Relaxed structures from a DFT study of an adatom of C on free-standing monolayer phosphorene

They can include metastable forms and reference structures, such as a clean host or a free molecule. Learned potentials proposed many of the starting structures, and made any amorphous part.

A slab (CP144, charge -2), relaxed in r2SCAN+rVV10:
145
Lattice="19.7268 0 0 0 27.5215 0 0 0 18" pbc="T T F"
P 16.39 4.421 7.81
P 0.028 8.812 7.826
P 3.325 8.799 7.845
P 16.438 8.789 7.838
P 1.651 11.896 7.805
P 4.939 11.895 7.815
P 8.224 11.89 7.818
P 11.506 11.893 7.819
P 14.797 11.89 7.809
P 18.085 11.892 7.8
P 0.002 13.362 7.797
P 3.294 13.365 7.804
P 6.583 13.363 7.811
P 9.864 13.364 7.812
P 13.153 13.359 7.808
P 16.441 13.361 7.797
P 1.635 16.469 7.806
P 4.927 16.466 7.81
P 8.22 16.469 7.814
P 11.51 16.473 7.814
P 14.795 16.475 7.811
P 18.077 16.473 7.806
P 3.281 17.935 7.81
P 6.573 17.935 7.819
P 9.863 17.94 7.82
P 13.152 17.944 7.815
P 16.437 17.945 7.806
P 19.72 17.94 7.802
P 1.633 21.028 7.835
P 4.93 21.024 7.842
P 18.067 21.044 7.841
P 3.285 22.49 7.839
P 16.429 22.519 7.844
P 19.719 22.499 7.825
P 18.067 25.524 7.842
P 19.706 26.994 7.834
P 18.049 2.982 7.874
P 0.06 4.33 7.907
P 1.673 7.337 7.851
P 4.938 7.294 7.88
P 8.229 7.269 7.907
P 11.522 7.281 7.898
P 14.769 7.337 7.864
P 18.11 7.343 7.85
P 6.594 8.746 7.868
P 9.869 8.738 7.877
P 13.124 8.8 7.85
P 8.213 21.038 7.854
P 11.497 21.045 7.855
P 14.785 21.053 7.852
P 6.566 22.503 7.861
P 9.852 22.513 7.872
P 13.137 22.52 7.861
P 1.655 25.561 7.865
P 11.491 25.605 7.921
P 14.749 25.585 7.902
P 4.917 25.651 7.924
P 8.21 25.652 7.948
P 16.44 27.009 7.883
P 3.247 27.089 7.927
P 1.56 2.713 7.983
P 4.916 2.684 7.988
P 8.24 2.674 8.002
P 3.256 4.133 7.971
P 6.583 4.137 7.971
P 9.916 4.119 8.003
P 6.561 27.113 7.975
P 9.866 27.098 7.989
P 13.14 27.095 7.994
P 11.566 2.642 8.098
P 14.98 2.726 8.135
P 13.228 4.075 8.108
P 16.446 5.182 9.935
P 0.012 9.633 9.921
P 3.301 9.634 9.927
P 6.581 9.62 9.938
P 9.87 9.619 9.945
P 13.147 9.635 9.933
P 16.447 9.625 9.928
P 1.654 11.101 9.907
P 4.946 11.099 9.914
P 8.226 11.083 9.914
P 11.502 11.1 9.92
P 14.802 11.092 9.911
P 18.089 11.095 9.906
P 3.285 14.182 9.896
P 6.577 14.183 9.9
P 9.865 14.184 9.901
P 13.156 14.182 9.9
P 16.442 14.179 9.896
P 19.723 14.179 9.895
P 1.638 15.647 9.901
P 4.93 15.648 9.9
P 11.511 15.649 9.904
P 14.8 15.648 9.904
P 18.082 15.649 9.904
P 8.221 15.652 9.903
P 3.275 18.734 9.91
P 6.568 18.728 9.917
P 9.86 18.736 9.918
P 13.152 18.745 9.916
P 16.436 18.745 9.914
P 19.715 18.74 9.91
P 1.634 20.205 9.93
P 4.924 20.196 9.928
P 8.21 20.199 9.935
P 11.502 20.207 9.938
P 14.793 20.215 9.943
P 18.078 20.212 9.944
P 3.272 23.283 9.939
P 19.719 23.284 9.946
P 19.699 0.098 10.03
P 3.195 0.391 10.022
P 13.277 0.385 10.042
P 1.467 1.781 10.046
P 6.572 5.018 10.031
P 0.012 5.1 10.019
P 3.263 5.053 10.02
P 4.932 6.492 9.98
P 8.227 6.479 10.008
P 11.519 6.5 10.011
P 1.661 6.566 9.959
P 14.784 6.606 9.981
P 18.117 6.605 9.975
P 6.557 23.301 9.959
P 9.857 23.303 9.972
P 13.148 23.305 9.964
P 16.428 23.305 9.967
P 1.632 24.75 9.97
P 4.906 24.76 9.984
P 8.205 24.763 10.006
P 11.501 24.775 9.997
P 14.789 24.781 10.004
P 18.084 24.756 9.984
P 16.571 0.034 10.091
P 6.54 0.391 10.068
P 9.871 0.363 10.092
P 4.868 1.846 10.063
P 8.22 1.838 10.081
P 11.59 1.759 10.143
P 17.796 2.589 10.066
P 9.884 5.018 10.055
P 13.196 5.068 10.113
C 18.139 0.867 10.187
P 15.493 2.016 10.203

A slab (CP144, charge -2), relaxed in r2SCAN+rVV10:
145
Lattice="19.7268 0 0 0 27.5215 0 0 0 18" pbc="T T F"
P 0 27.108 7.457
P 8.219 2.741 7.849
P 11.508 2.741 7.849
P 6.556 22.438 7.817
P 9.864 22.45 7.807
P 13.172 22.438 7.816
P 4.923 25.632 7.826
P 14.803 25.634 7.822
P 8.22 25.659 7.755
P 11.506 25.66 7.754
P 3.281 27.101 7.797
P 6.562 27.111 7.794
P 9.863 27.132 7.777
P 13.164 27.113 7.792
P 16.446 27.101 7.796
P 1.64 2.723 7.892
P 4.932 2.727 7.87
P 14.794 2.728 7.87
P 18.086 2.724 7.892
P 0 4.198 7.915
P 3.284 4.193 7.919
P 6.57 4.205 7.9
P 9.863 4.211 7.89
P 13.156 4.206 7.9
P 16.442 4.194 7.919
P 9.864 17.887 7.944
P 4.927 20.939 7.865
P 14.802 20.94 7.865
P 8.212 20.992 7.869
P 11.516 20.992 7.868
P 16.4 22.504 7.949
P 1.604 25.664 7.903
P 18.122 25.663 7.904
P 1.644 7.305 7.973
P 4.928 7.309 7.963
P 8.218 7.315 7.956
P 11.509 7.315 7.956
P 14.799 7.309 7.963
P 18.083 7.305 7.973
P 0 8.773 7.99
P 3.284 8.777 7.988
P 6.571 8.78 7.981
P 9.863 8.783 7.977
P 13.156 8.78 7.981
P 16.443 8.777 7.988
P 1.64 11.896 8.015
P 4.923 11.891 8.008
P 8.214 11.886 8.003
P 11.513 11.885 8.003
P 14.804 11.891 8.008
P 18.088 11.896 8.015
P 9.864 13.349 8.004
P 0 13.368 8.013
P 3.283 13.364 8.009
P 6.569 13.356 8.002
P 13.158 13.356 8.002
P 16.445 13.364 8.009
P 8.214 16.425 7.984
P 11.514 16.426 7.984
P 1.631 16.505 8.018
P 4.909 16.48 7.998
P 14.819 16.48 7.998
P 18.096 16.505 8.018
P 6.581 17.914 7.961
P 13.147 17.914 7.961
P 0 17.987 8.019
P 3.276 17.969 7.991
P 16.451 17.969 7.991
P 1.583 21.171 8.023
P 18.145 21.17 8.023
P 3.329 22.503 7.954
P 0 22.728 8.17
P -0.001 0.395 9.605
P 8.217 24.8 9.824
P 11.511 24.8 9.823
P 3.304 0.358 9.897
P 6.585 0.386 9.893
P 9.863 0.397 9.88
P 13.141 0.385 9.892
P 16.422 0.358 9.896
P 4.937 1.847 9.934
P 14.789 1.847 9.934
P 8.221 1.862 9.913
P 11.506 1.862 9.913
P 3.27 23.364 9.947
P 6.567 23.359 9.87
P 9.864 23.354 9.853
P 13.161 23.359 9.869
P 16.461 23.367 9.941
P 4.905 24.778 9.903
P 14.823 24.778 9.899
P 1.664 1.834 9.966
P 18.062 1.834 9.966
P 0 4.973 10.021
P 3.29 4.975 10.023
P 6.578 4.982 10.007
P 9.863 4.984 9.999
P 13.149 4.982 10.007
P 16.437 4.975 10.024
P 1.644 6.445 10.048
P 4.932 6.449 10.039
P 14.795 6.449 10.039
P 18.082 6.445 10.048
P 8.22 6.454 10.03
P 11.507 6.454 10.03
P 6.578 18.77 10.03
P 9.864 18.763 10.01
P 13.15 18.77 10.03
P 8.225 20.232 9.981
P 11.503 20.232 9.981
P 4.952 20.266 9.991
P 14.775 20.266 9.991
P 0 9.584 10.086
P 3.286 9.584 10.084
P 6.573 9.583 10.078
P 9.864 9.585 10.074
P 13.154 9.583 10.078
P 16.441 9.585 10.084
P 1.643 11.055 10.099
P 4.93 11.055 10.094
P 8.217 11.054 10.088
P 11.51 11.054 10.088
P 14.797 11.055 10.094
P 18.084 11.055 10.099
P 0 14.202 10.102
P 3.283 14.196 10.096
P 6.567 14.184 10.089
P 9.864 14.163 10.094
P 13.161 14.184 10.089
P 16.444 14.196 10.097
P 8.222 15.64 10.083
P 11.505 15.64 10.083
P 1.644 15.672 10.105
P 4.929 15.664 10.091
P 14.799 15.664 10.091
P 18.083 15.672 10.106
P 0 18.837 10.103
P 3.282 18.826 10.066
P 16.445 18.826 10.067
P 1.647 20.311 10.096
P 18.08 20.311 10.096
P 0.001 23.617 10.242
P 1.415 25.382 10.171
P 18.311 25.381 10.171
C 0 26.503 10.543

A slab (CP144, charge -2, net moment 2 μB), relaxed in r2SCAN+rVV10:
145
Lattice="19.7268 0 0 0 27.5215 0 0 0 18" pbc="T T F"
P 1.647 16.453 7.742
P 4.936 16.452 7.745
P 14.79 16.458 7.747
P 18.082 16.457 7.743
P 0.002 17.923 7.747
P 3.292 17.92 7.748
P 16.436 17.926 7.75
P 16.404 4.392 7.835
P 0.037 8.81 7.837
P 16.438 8.787 7.848
P 1.66 11.884 7.783
P 4.947 11.883 7.791
P 8.224 11.877 7.791
P 11.5 11.881 7.795
P 14.794 11.88 7.787
P 18.09 11.881 7.783
P 0.01 13.348 7.761
P 13.147 13.346 7.768
P 16.441 13.347 7.762
P 3.303 13.352 7.764
P 6.587 13.352 7.769
P 9.86 13.352 7.771
P 8.218 16.454 7.75
P 11.501 16.458 7.75
P 6.576 17.923 7.753
P 9.857 17.927 7.755
P 13.145 17.927 7.753
P 1.65 21.019 7.774
P 4.942 21.02 7.783
P 8.209 21.037 7.797
P 11.483 21.032 7.793
P 14.775 21.038 7.789
P 18.072 21.032 7.776
P 0.004 22.486 7.803
P 3.297 22.485 7.802
P 6.569 22.505 7.818
P 9.847 22.51 7.826
P 13.125 22.505 7.816
P 16.425 22.502 7.818
P 18.068 25.52 7.803
P 1.673 25.569 7.843
P 1.685 7.34 7.888
P 4.945 7.291 7.903
P 8.228 7.265 7.928
P 11.517 7.278 7.917
P 14.767 7.338 7.901
P 18.113 7.344 7.892
P 6.597 8.743 7.876
P 9.866 8.734 7.882
P 3.337 8.798 7.852
P 13.118 8.796 7.854
P 11.485 25.616 7.91
P 14.734 25.578 7.869
P 4.925 25.656 7.914
P 8.209 25.664 7.936
P 16.431 26.999 7.907
P 19.71 26.99 7.869
P 3.26 27.098 7.924
P 1.573 2.742 7.996
P 4.917 2.692 8.021
P 8.238 2.678 8.032
P 6.584 4.143 8.003
P 9.907 4.127 8.028
P 3.269 4.154 8.013
P 0.062 4.346 7.952
P 6.562 27.126 7.979
P 9.864 27.111 7.992
P 13.138 27.098 7.981
P 11.563 2.656 8.105
P 14.961 2.734 8.139
P 18.068 2.975 8.09
P 13.222 4.096 8.123
P 1.649 15.647 9.846
P 14.796 15.647 9.846
P 18.086 15.646 9.842
P 16.431 5.193 9.927
P 6.584 9.635 9.949
P 13.144 9.649 9.932
P 16.445 9.644 9.924
P 0.02 9.651 9.921
P 3.311 9.651 9.936
P 1.665 11.117 9.901
P 4.953 11.115 9.912
P 8.227 11.098 9.909
P 11.499 11.113 9.911
P 14.796 11.108 9.899
P 18.093 11.109 9.895
P 0.005 14.181 9.853
P 3.294 14.182 9.86
P 6.58 14.184 9.866
P 9.861 14.185 9.865
P 13.15 14.182 9.858
P 16.441 14.181 9.851
P 4.936 15.649 9.854
P 11.506 15.649 9.852
P 8.22 15.653 9.858
P 3.288 18.716 9.857
P 6.571 18.714 9.865
P 9.855 18.72 9.864
P 13.143 18.725 9.857
P 16.434 18.727 9.852
P 19.725 18.723 9.851
P 1.646 20.184 9.865
P 4.93 20.182 9.876
P 8.21 20.185 9.885
P 11.496 20.19 9.878
P 14.786 20.192 9.872
P 18.081 20.191 9.861
P 0.003 23.261 9.912
P 3.289 23.26 9.916
P 6.561 23.285 9.935
P 9.852 23.284 9.941
P 13.133 23.273 9.926
P 16.421 23.275 9.93
P 1.648 24.725 9.927
P 18.083 24.725 9.904
P 19.7 0.119 10.027
P 3.196 0.383 10.035
P 13.28 0.376 10.044
P 0.041 5.138 10.041
P 4.945 6.508 10.022
P 8.229 6.487 10.043
P 11.514 6.509 10.041
P 1.687 6.603 10.011
P 14.772 6.619 10.022
P 18.113 6.612 10.007
P 9.868 9.632 9.952
P 4.913 24.747 9.977
P 8.205 24.748 9.992
P 14.774 24.746 9.953
P 11.497 24.753 9.979
P 16.526 0.018 10.085
P 6.542 0.381 10.091
P 9.88 0.36 10.107
C 18.106 0.865 10.121
P 1.476 1.788 10.057
P 4.87 1.843 10.098
P 8.223 1.831 10.116
P 6.576 5.026 10.071
P 9.883 5.025 10.087
P 3.276 5.073 10.074
P 13.189 5.075 10.142
P 11.595 1.768 10.152
P 15.382 1.956 10.219
P 17.756 2.609 10.258

A slab (CP144), relaxed in r2SCAN+rVV10:
145
Lattice="19.7268 0 0 0 27.5215 0 0 0 18" pbc="T T F"
P 0.245 26.936 7.454
P 1.834 25.356 7.709
P 4.914 7.278 7.926
P 8.197 7.278 7.933
P 11.485 7.289 7.944
P 3.271 8.749 7.91
P 6.557 8.751 7.905
P 9.838 8.753 7.912
P 13.125 8.767 7.913
P 16.424 8.755 7.926
P 19.711 8.75 7.923
P 1.642 11.875 7.87
P 4.93 11.878 7.867
P 8.215 11.878 7.868
P 11.501 11.876 7.871
P 14.792 11.874 7.873
P 18.08 11.872 7.873
P 3.285 13.347 7.86
P 6.573 13.35 7.86
P 9.86 13.349 7.861
P 13.148 13.344 7.862
P 16.437 13.343 7.863
P 19.724 13.343 7.862
P 1.658 16.469 7.854
P 4.949 16.471 7.861
P 8.237 16.471 7.868
P 11.519 16.47 7.866
P 14.804 16.469 7.861
P 18.093 16.469 7.856
P 0.012 17.938 7.869
P 3.304 17.94 7.869
P 6.595 17.941 7.886
P 9.879 17.944 7.882
P 13.162 17.941 7.876
P 16.449 17.938 7.874
P 4.978 21.018 7.923
P 1.672 21.066 7.892
P 8.258 21.061 7.941
P 11.543 21.088 7.947
P 14.811 21.088 7.927
P 18.091 21.064 7.909
P 3.349 22.501 7.921
P 6.603 22.513 7.944
P 4.996 25.636 7.943
P 3.281 27.013 7.903
P 4.892 2.663 7.992
P 8.199 2.683 8.028
P 3.246 4.134 7.991
P 6.539 4.135 7.991
P 9.84 4.157 8.016
P 13.123 4.178 8.05
P 1.626 7.279 7.95
P 14.769 7.295 7.953
P 18.065 7.282 7.967
P 0.01 22.533 7.957
P 9.891 22.544 7.981
P 13.179 22.568 8.001
P 16.464 22.553 8
P 8.275 25.638 8.005
P 6.631 27.108 7.991
P 1.575 2.678 8.087
P 11.491 2.698 8.071
P 14.767 2.717 8.131
P 16.406 4.186 8.069
P 19.684 4.179 8.068
P 11.562 25.664 8.089
P 9.906 27.118 8.062
P 18.046 2.717 8.238
P 14.879 25.708 8.207
P 13.199 27.137 8.16
P 16.449 27.251 8.275
P 18.269 26.081 8.629
C 19.439 27.233 9.113
P 0.006 14.174 9.948
P 3.292 14.174 9.947
P 6.58 14.174 9.949
P 13.156 14.17 9.95
P 16.444 14.173 9.949
P 1.65 15.643 9.942
P 4.937 15.643 9.948
P 14.8 15.639 9.947
P 18.089 15.641 9.943
P 1.658 24.807 9.88
P 3.197 0.344 10.038
P 4.91 6.484 10.027
P 8.18 6.487 10.036
P 3.281 9.606 9.986
P 6.563 9.605 9.983
P 9.847 9.609 9.988
P 13.135 9.615 9.99
P 16.427 9.613 9.999
P 19.72 9.611 9.997
P 1.64 11.076 9.969
P 4.923 11.076 9.964
P 8.204 11.076 9.966
P 11.49 11.08 9.969
P 14.782 11.081 9.973
P 18.075 11.079 9.974
P 9.869 14.17 9.951
P 8.227 15.64 9.953
P 11.513 15.639 9.952
P 0.023 18.74 9.965
P 3.303 18.735 9.968
P 6.604 18.72 9.992
P 9.89 18.736 9.984
P 13.173 18.736 9.976
P 16.457 18.735 9.973
P 1.666 20.209 9.969
P 4.959 20.192 10.004
P 8.242 20.199 10.015
P 11.532 20.206 10.012
P 14.816 20.203 9.994
P 18.103 20.201 9.98
P 3.315 23.339 10.004
P 6.59 23.321 10.041
P 4.96 24.804 10.028
P 6.561 0.374 10.083
P 4.87 1.789 10.062
P 8.178 1.878 10.124
P 3.27 5.017 10.062
P 6.544 5.008 10.061
P 9.834 5.035 10.082
P 13.118 5.068 10.11
P 16.396 5.086 10.122
P 19.715 5.061 10.121
P 1.648 6.511 10.06
P 11.464 6.521 10.055
P 18.062 6.531 10.082
P 14.753 6.551 10.067
P 16.436 23.227 10.136
P 0.084 23.263 10.064
P 9.88 23.317 10.089
P 13.168 23.31 10.125
P 8.236 24.788 10.083
P 9.836 0.419 10.153
P 13.125 0.46 10.24
P 11.459 1.908 10.176
P 1.685 1.956 10.197
P 11.527 24.787 10.153
P 14.839 24.755 10.241
P 14.72 1.985 10.255
P 18.112 24.618 10.316
P 16.42 0.595 10.374
P 17.986 2.185 10.407
P 19.648 0.68 10.546

A slab (CP144), relaxed in HSE06:
145
Lattice="19.7035 0 0 0 27.4992 0 0 0 18" pbc="T T F"
P 0.226 26.877 7.467
P 1.831 25.324 7.712
P 3.267 8.734 7.831
P 6.549 8.736 7.827
P 9.826 8.738 7.832
P 16.404 8.741 7.845
P 19.688 8.735 7.843
P 13.109 8.752 7.833
P 1.64 11.862 7.775
P 4.924 11.865 7.773
P 8.205 11.866 7.774
P 11.488 11.863 7.775
P 14.774 11.861 7.777
P 18.059 11.859 7.779
P 3.282 13.334 7.764
P 6.565 13.337 7.765
P 9.848 13.336 7.766
P 13.133 13.332 7.766
P 16.418 13.33 7.766
P 19.702 13.33 7.765
P 1.657 16.459 7.771
P 4.944 16.46 7.778
P 8.227 16.46 7.784
P 11.505 16.46 7.781
P 14.787 16.458 7.776
P 18.073 16.458 7.771
P 0.013 17.927 7.794
P 3.301 17.929 7.796
P 6.587 17.93 7.813
P 9.868 17.933 7.809
P 13.147 17.93 7.802
P 16.431 17.927 7.799
P 1.674 21.049 7.848
P 1.625 7.265 7.884
P 4.909 7.264 7.86
P 8.187 7.264 7.866
P 11.471 7.275 7.876
P 14.751 7.282 7.884
P 18.043 7.268 7.898
P 4.975 21.004 7.881
P 8.249 21.048 7.896
P 18.071 21.047 7.862
P 11.528 21.075 7.901
P 14.791 21.071 7.878
P 0.013 22.513 7.921
P 3.347 22.485 7.891
P 6.596 22.499 7.914
P 9.879 22.53 7.949
P 4.984 25.614 7.935
P 3.27 26.991 7.902
P 4.885 2.654 7.968
P 8.188 2.671 8.004
P 11.476 2.687 8.046
P 3.243 4.127 7.952
P 6.532 4.122 7.956
P 9.827 4.145 7.979
P 13.106 4.168 8.011
P 16.384 4.183 8.03
P 19.661 4.175 8.028
P 16.443 22.533 7.957
P 13.163 22.552 7.965
P 8.264 25.615 7.992
P 6.62 27.083 7.98
P 1.574 2.677 8.058
P 14.75 2.71 8.105
P 11.551 25.644 8.077
P 9.894 27.095 8.052
P 18.023 2.717 8.207
P 14.861 25.687 8.2
P 13.185 27.117 8.154
P 16.434 27.227 8.278
P 18.248 26.063 8.657
C 19.423 27.207 9.124
P 0.006 14.155 9.841
P 3.288 14.155 9.841
P 6.573 14.155 9.843
P 9.858 14.151 9.845
P 13.141 14.152 9.843
P 16.425 14.154 9.842
P 1.648 15.623 9.843
P 4.931 15.623 9.848
P 14.783 15.62 9.846
P 18.068 15.622 9.842
P 3.277 9.602 9.889
P 6.556 9.602 9.886
P 9.835 9.606 9.891
P 13.119 9.611 9.893
P 16.407 9.61 9.901
P 19.696 9.607 9.899
P 1.637 11.071 9.865
P 4.917 11.071 9.861
P 8.195 11.072 9.862
P 11.476 11.075 9.865
P 14.765 11.076 9.868
P 18.054 11.074 9.869
P 8.218 15.62 9.853
P 11.5 15.619 9.851
P 0.023 18.708 9.885
P 3.3 18.703 9.89
P 6.597 18.69 9.913
P 9.879 18.706 9.905
P 13.158 18.707 9.896
P 16.438 18.705 9.892
P 1.665 20.177 9.906
P 4.955 20.16 9.942
P 8.233 20.168 9.95
P 11.519 20.176 9.946
P 14.799 20.173 9.926
P 18.082 20.17 9.914
P 1.66 24.767 9.864
P 3.19 0.349 10.016
P 4.863 1.791 10.032
P 3.266 5.024 10.004
P 6.536 5.016 10.005
P 9.822 5.041 10.024
P 1.646 6.518 9.989
P 4.904 6.49 9.956
P 8.17 6.493 9.965
P 11.45 6.527 9.981
P 18.04 6.54 10.009
P 14.734 6.559 9.993
P 0.09 23.219 10.025
P 3.315 23.3 9.971
P 6.585 23.291 10.005
P 4.954 24.771 10.003
P 6.551 0.375 10.058
P 9.824 0.422 10.128
P 8.166 1.878 10.093
P 11.444 1.913 10.144
P 13.102 5.076 10.051
P 16.375 5.095 10.065
P 19.69 5.071 10.063
P 16.413 23.187 10.087
P 9.869 23.288 10.051
P 13.153 23.276 10.084
P 8.227 24.758 10.055
P 11.515 24.754 10.124
P 13.11 0.47 10.219
P 1.689 1.972 10.163
P 14.7 1.998 10.224
P 14.823 24.716 10.213
P 18.093 24.568 10.295
P 16.402 0.615 10.354
P 17.964 2.206 10.369
P 19.626 0.713 10.533

A slab (CP144, charge +1, net moment 1 μB), relaxed in HSE06:
145
Lattice="19.7035 0 0 0 27.4992 0 0 0 18" pbc="T T F"
P 18.057 25.416 7.58
P 16.421 26.886 7.643
P 19.695 26.884 7.643
P 1.709 25.514 7.715
P 14.704 25.516 7.715
P 1.66 20.977 7.839
P 14.753 20.978 7.838
P 18.058 20.977 7.819
P 0.008 22.431 7.814
P 16.404 22.431 7.814
P 3.295 22.456 7.829
P 6.566 22.486 7.846
P 9.845 22.486 7.846
P 13.117 22.457 7.828
P 4.935 25.646 7.845
P 11.475 25.645 7.843
P 3.263 27.087 7.829
P 13.147 27.087 7.827
P 1.645 16.429 7.934
P 4.929 16.431 7.942
P 8.206 16.432 7.944
P 11.484 16.431 7.941
P 14.768 16.429 7.933
P 18.058 16.428 7.929
P 0 17.893 7.914
P 3.287 17.898 7.918
P 6.567 17.903 7.92
P 9.845 17.903 7.919
P 13.126 17.898 7.916
P 16.413 17.893 7.914
P 4.941 20.996 7.86
P 8.206 21.016 7.868
P 11.471 20.997 7.859
P 8.206 25.661 7.874
P 6.561 27.131 7.919
P 9.85 27.131 7.918
P 1.551 2.749 7.989
P 4.887 2.702 8.024
P 8.206 2.687 8.027
P 11.525 2.702 8.024
P 14.862 2.744 7.992
P 6.553 4.156 8.048
P 9.859 4.155 8.048
P 0.043 4.367 7.999
P 16.371 4.36 8.006
P 4.922 7.287 8.048
P 11.491 7.287 8.048
P 18.058 7.347 8.042
P 6.573 8.742 8.048
P 9.841 8.742 8.048
P 0.011 8.804 8.029
P 3.314 8.796 8.031
P 13.1 8.794 8.031
P 16.402 8.805 8.028
P 1.645 11.872 8.008
P 4.931 11.87 8.013
P 8.206 11.865 8.01
P 11.482 11.87 8.012
P 14.768 11.872 8.007
P 18.058 11.873 8.008
P 0 13.338 7.988
P 3.289 13.338 7.991
P 6.57 13.339 7.993
P 9.842 13.339 7.993
P 13.124 13.338 7.99
P 16.412 13.338 7.987
P 3.237 4.162 8.085
P 13.177 4.16 8.085
P 1.663 7.342 8.055
P 8.207 7.268 8.061
P 14.751 7.341 8.054
P 18.062 2.979 8.218
P 18.058 24.75 9.709
P 16.5 0.077 9.769
P 19.613 0.078 9.767
P 1.639 24.759 9.808
P 14.774 24.761 9.807
P 3.183 0.327 9.945
P 13.226 0.323 9.944
C 18.057 0.872 9.908
P 1.643 20.214 9.937
P 14.769 20.214 9.936
P 18.058 20.213 9.918
P 3.286 23.301 9.899
P 6.562 23.326 9.918
P 9.851 23.326 9.918
P 13.127 23.303 9.899
P 16.415 23.303 9.874
P 19.7 23.303 9.874
P 4.913 24.788 9.911
P 8.206 24.794 9.932
P 11.499 24.789 9.91
P 6.535 0.357 10.033
P 9.876 0.356 10.032
P 1.432 1.722 9.994
P 14.975 1.718 9.996
P 1.641 15.651 10.028
P 4.926 15.652 10.036
P 8.207 15.655 10.039
P 11.487 15.652 10.035
P 14.771 15.651 10.027
P 18.058 15.65 10.022
P 3.287 18.749 9.983
P 13.125 18.749 9.981
P 16.414 18.75 9.975
P 19.701 18.75 9.975
P 6.569 18.752 9.987
P 9.844 18.752 9.986
P 4.927 20.22 9.956
P 8.206 20.226 9.961
P 11.485 20.22 9.955
P 4.845 1.805 10.064
P 8.206 1.828 10.088
P 11.567 1.804 10.063
P 6.557 4.969 10.128
P 9.856 4.968 10.128
P 0.035 5.128 10.086
P 16.378 5.126 10.092
P 8.207 6.434 10.136
P 4.929 6.455 10.127
P 11.484 6.454 10.127
P 1.686 6.573 10.148
P 14.728 6.572 10.147
P 18.058 6.561 10.123
P 0 9.62 10.104
P 3.294 9.616 10.107
P 6.566 9.595 10.117
P 9.847 9.594 10.116
P 13.119 9.615 10.107
P 16.412 9.62 10.104
P 1.649 11.083 10.096
P 4.938 11.08 10.102
P 8.207 11.062 10.097
P 11.476 11.079 10.101
P 14.763 11.083 10.096
P 18.058 11.088 10.097
P -0.002 14.184 10.054
P 3.284 14.183 10.059
P 6.568 14.183 10.062
P 9.845 14.183 10.061
P 13.129 14.183 10.058
P 16.414 14.184 10.053
P 3.258 5.02 10.157
P 13.156 5.019 10.156
P 18.064 2.59 10.42

A slab (CP144), relaxed in HSE06:
145
Lattice="19.7035 0 0 0 27.4992 0 0 0 18" pbc="T T F"
P 0.018 13.347 7.843
P 13.142 13.348 7.845
P 16.43 13.349 7.84
P 1.647 16.444 7.832
P 4.933 16.443 7.836
P 8.211 16.446 7.839
P 11.49 16.449 7.837
P 14.775 16.448 7.834
P 18.061 16.446 7.831
P 0.003 17.912 7.834
P 3.29 17.912 7.837
P 6.57 17.916 7.841
P 9.848 17.918 7.843
P 13.132 17.918 7.842
P 16.418 17.915 7.839
P 1.65 20.993 7.845
P 18.002 25.425 7.827
P 1.669 25.506 7.841
P 19.653 26.882 7.772
P 1.587 2.845 7.902
P 0.117 4.497 7.896
P 14.777 7.335 7.929
P 18.094 7.357 7.928
P 6.61 8.747 7.941
P 9.875 8.732 7.933
P 0.049 8.818 7.894
P 3.352 8.81 7.924
P 13.123 8.79 7.897
P 16.427 8.804 7.893
P 1.665 11.88 7.864
P 4.951 11.879 7.873
P 8.227 11.873 7.868
P 11.5 11.878 7.863
P 14.786 11.881 7.855
P 18.076 11.881 7.858
P 3.308 13.348 7.851
P 6.59 13.348 7.854
P 9.861 13.348 7.85
P 4.93 21.014 7.865
P 8.194 21.032 7.878
P 11.46 21.009 7.872
P 14.751 21.003 7.871
P 18.042 21 7.851
P 3.284 22.474 7.869
P 6.555 22.501 7.889
P 9.834 22.498 7.9
P 13.105 22.472 7.891
P 16.395 22.467 7.896
P 19.701 22.451 7.862
P 4.91 25.646 7.935
P 3.227 27.074 7.892
P 4.92 2.72 8.015
P 3.306 4.217 8.015
P 6.603 4.151 8.03
P 16.405 4.306 8.017
P 4.957 7.298 7.961
P 8.237 7.264 7.975
P 11.523 7.273 7.952
P 1.702 7.357 7.962
P 14.713 25.534 7.954
P 11.469 25.623 8
P 8.193 25.657 7.985
P 16.406 26.939 8.011
P 6.544 27.122 8.006
P 13.131 27.068 8.04
P 11.563 2.637 8.137
P 8.238 2.667 8.069
P 18.203 3.034 8.067
P 9.914 4.111 8.066
P 13.242 4.064 8.138
P 9.847 27.111 8.052
P 14.939 2.649 8.174
P 19.607 0.197 9.84
P 1.403 1.856 9.921
P 14.787 11.098 9.945
P 18.078 11.103 9.949
P 0.009 14.171 9.918
P 3.295 14.172 9.925
P 6.58 14.173 9.929
P 9.858 14.172 9.926
P 13.141 14.171 9.92
P 16.426 14.17 9.916
P 1.65 15.638 9.914
P 4.937 15.639 9.919
P 8.219 15.643 9.922
P 11.499 15.639 9.918
P 14.783 15.637 9.914
P 18.068 15.637 9.911
P -0.002 18.712 9.918
P 3.284 18.711 9.922
P 6.564 18.713 9.928
P 9.838 18.712 9.93
P 13.122 18.709 9.929
P 16.414 18.71 9.925
P 1.642 20.178 9.922
P 4.923 20.181 9.937
P 8.2 20.185 9.946
P 11.479 20.178 9.944
P 14.766 20.174 9.942
P 18.057 20.177 9.925
P 0.007 23.234 9.947
P 1.623 24.729 9.931
P 18.062 24.688 9.926
P 3.123 0.432 9.96
C 17.995 0.893 10.034
P 0.059 5.167 10.006
P 14.767 6.62 10.038
P 18.102 6.63 10.027
P 0.025 9.642 9.965
P 3.323 9.646 9.99
P 6.595 9.623 9.998
P 9.877 9.614 9.988
P 13.145 9.63 9.965
P 16.434 9.635 9.962
P 1.671 11.107 9.957
P 4.967 11.109 9.969
P 8.239 11.084 9.959
P 11.504 11.095 9.954
P 13.095 23.227 9.989
P 16.4 23.237 9.992
P 3.274 23.273 9.955
P 6.536 23.302 9.977
P 9.819 23.28 9.994
P 11.478 24.727 10.046
P 14.737 24.689 10.018
P 4.891 24.767 9.992
P 8.185 24.759 10.029
P 13.19 0.311 10.144
P 6.499 0.396 10.099
P 4.825 1.864 10.069
P 8.186 1.851 10.146
P 6.591 5.016 10.088
P 9.894 5.011 10.107
P 3.293 5.071 10.085
P 13.203 5.06 10.144
P 16.432 5.201 10.062
P 4.965 6.503 10.054
P 8.244 6.475 10.066
P 11.529 6.489 10.051
P 1.715 6.618 10.068
P 9.845 0.371 10.154
P 14.993 1.678 10.228
P 11.548 1.805 10.201
P 17.705 2.576 10.16
P 16.458 27.426 10.196
